Relaxed structures: Tl3ClBr2

In Tl3ClBr2, one Br atom in 8 was replaced by S or Se. All runs used one cell of 24 atoms, in which the atoms and the lattice relaxed.

S substituting for Br in Tl3ClBr2 (P-6m2), 1 in 8, spin-polarized, relaxed in PBEsol (VASP):
{"group": "P3m1", "cell": {"a": 8.708, "c": 11.887}, "sites": [["Br", "1a", 0, 0, 0.6826], ["Br", "3d", 0.0005, 0.5002, 0.6665], ["Br", "3d", 0.0033, 0.5017, 0.3266], ["Cl", "1b", "1/3", "2/3", 0.0137], ["Cl", "3d", 0.3312, 0.1656, 0.9974], ["S", "1a", 0, 0, 0.3315], ["Tl", "1c", "2/3", "1/3", 0.1529], ["Tl", "1c", "2/3", "1/3", 0.4981], ["Tl", "1c", "2/3", "1/3", 0.8348], ["Tl", "3d", 0.1541, 0.3082, 0.1687], ["Tl", "3d", 0.1553, 0.3107, 0.491], ["Tl", "3d", 0.1727, 0.3453, 0.8453]]}

Se substituting for Br in Tl3ClBr2 (P-6m2), 1 in 8, spin-polarized, relaxed in PBEsol (VASP):
{"group": "P3m1", "cell": {"a": 8.744, "c": 11.919}, "sites": [["Br", "1a", 0, 0, 0.6802], ["Br", "3d", 0.0038, 0.5019, 0.3267], ["Br", "3d", 0.5007, 0.0013, 0.6684], ["Cl", "1b", "1/3", "2/3", 0.0086], ["Cl", "3d", 0.3319, 0.166, 0.9981], ["Se", "1a", 0, 0, 0.3319], ["Tl", "1c", "2/3", "1/3", 0.1543], ["Tl", "1c", "2/3", "1/3", 0.4976], ["Tl", "1c", "2/3", "1/3", 0.8368], ["Tl", "3d", 0.1579, 0.3159, 0.1651], ["Tl", "3d", 0.1596, 0.3192, 0.4941], ["Tl", "3d", 0.1709, 0.3418, 0.8444]]}
